Relaxed crystal structures

Rb2PtTe2 (Immm), relaxed in r2SCAN+rVV10:
{"group": "Immm", "cell": {"a": 3.998, "b": 8.077, "c": 10.631}, "sites": [["Pt", "2a", 0, 0, 0], ["Te", "4h", 0, 0.284, 0.5], ["Rb", "4j", 0.5, 0, 0.2977]]}

Rb2Te5 (C2/m), relaxed in r2SCAN+rVV10:
{"group": "C2/m", "cell": {"a": 12.11, "b": 9.1, "c": 5.776, "beta": 121.28}, "sites": [["Te", "2a", 0, 0, 0], ["Te", "8j", 0.093, 0.2415, 0.4263], ["Rb", "4i", 0.3169, 0, -0.0101]]}

RbAgTe (Pmma), relaxed in r2SCAN+rVV10:
{"group": "Pmma", "cell": {"a": 5.733, "b": 4.947, "c": 7.642}, "sites": [["Ag", "2a", 0, 0, 0], ["Te", "2e", 0.25, 0, 0.292], ["Rb", "2f", 0.25, 0.5, 0.6844]]}

RbBiTe2 (R-3m), relaxed in r2SCAN+rVV10:
{"group": "R-3m", "cell": {"a": 4.558, "c": 25.507}, "sites": [["Rb", "3a", 0, 0, 0], ["Bi", "3b", 0, 0, 0.5], ["Te", "6c", 0, 0, 0.2352]]}

RbSbTe2 (R-3m), relaxed in r2SCAN+rVV10:
{"group": "R-3m", "cell": {"a": 4.47, "c": 25.549}, "sites": [["Rb", "3a", 0, 0, 0], ["Sb", "3b", 0, 0, 0.5], ["Te", "6c", 0, 0, 0.2335]]}

Rb2NiTe2 (Immm), relaxed in r2SCAN:
{"group": "Immm", "cell": {"a": 3.871, "b": 8.157, "c": 10.77}, "sites": [["Ni", "2a", 0, 0, 0], ["Te", "4h", 0, 0.2965, 0.5], ["Rb", "4j", 0.5, 0, 0.3036]]}

RbAuTe (P63/mmc), relaxed in r2SCAN+rVV10:
{"group": "P6_3/mmc", "cell": {"a": 4.713, "c": 10.227}, "sites": [["Rb", "2a", 0, 0, 0], ["Au", "2c", "1/3", "2/3", 0.25], ["Te", "2d", "1/3", "2/3", 0.75]]}

RbAsTe2 (R-3m), relaxed in r2SCAN:
{"group": "R-3m", "cell": {"a": 4.298, "c": 25.547}, "sites": [["Rb", "3a", 0, 0, 0], ["As", "3b", 0, 0, 0.5], ["Te", "6c", 0, 0, 0.2283]]}

Rb2BiSbTe4 (R-3m), relaxed in r2SCAN+rVV10:
{"group": "R-3m", "cell": {"a": 4.515, "c": 51.051}, "sites": [["Sb", "3a", 0, 0, 0], ["Bi", "3b", 0, 0, 0.5], ["Rb", "6c", 0, 0, 0.2506], ["Te", "6c", 0, 0, 0.132], ["Te", "6c", 0, 0, 0.3664]]}

Rb2BiSbTe4 (P2/m), relaxed in r2SCAN+rVV10:
{"group": "P2/m", "cell": {"a": 7.82, "b": 4.514, "c": 8.901, "beta": 107.03}, "sites": [["Sb", "1a", 0, 0, 0], ["Bi", "1e", 0.5, 0.5, 0], ["Rb", "1g", 0.5, 0, 0.5], ["Rb", "1f", 0, 0.5, 0.5], ["Te", "2m", 0.7399, 0, 0.2043], ["Te", "2n", 0.2289, 0.5, 0.2019]]}
